Crystal record: Li4SrCS (P-6m2)

This crystal was derived from Na4SrCS (P-6m2; itself a randomly generated crystal) by replacing Na by Li.

We optimised the atoms and lattice with plane-wave PBEsol in VASP, keeping the symmetry. We then ran LAK (VASP) on the result. For comparison we relaxed it with the machine-learned potential SevenNet-l3i5.

Computing times, on virtual CPUs of a shared server
Method | k-points | One run
PBEsol (VASP) | 7×7×3 | 29 s on 1 CPU
LAK (VASP) | 7×7×3 | 2.8 min on 1 CPU
SevenNet-l3i5 | n/a | under 1 s on 1 CPU
One run is the wall time to compute the 7-atom cell from scratch, at fixed geometry with those k-points, plus any analysis of its bands, orbitals and charges, which differs between methods.

A machine-learned potential finds that this structure, once disturbed, distorts and gains at least 224 meV per atom. The formation energy's elemental references include diamond-cubic C and the S8 molecule.

The crystal is hexagonal, P-6m2 (No. 187), with a = 4.488 Å, c = 6.936 Å. Its sites are C 1f (2/3, 1/3, 1/2); Li 2i (2/3, 1/3, 0.186), 2h (1/3, 2/3, 0.321); S 1c (1/3, 2/3, 0); Sr 1b (0, 0, 1/2).

At 0 K, SevenNet-l3i5 finds it unstable against strain.

Property | Method and value
Band gap (eV) | PBEsol gives 0.21, LAK gives 0.84
Formation energy (eV/atom) | PBEsol gives −0.153, SevenNet-l3i5 gives −0.183
Volume per atom (Å³) | PBEsol gives 17.28, SevenNet-l3i5 gives 17.87
Harmonic-mean electron mass (m_e) | LAK gives 0.339
Harmonic-mean hole mass (m_e) | LAK gives 0.74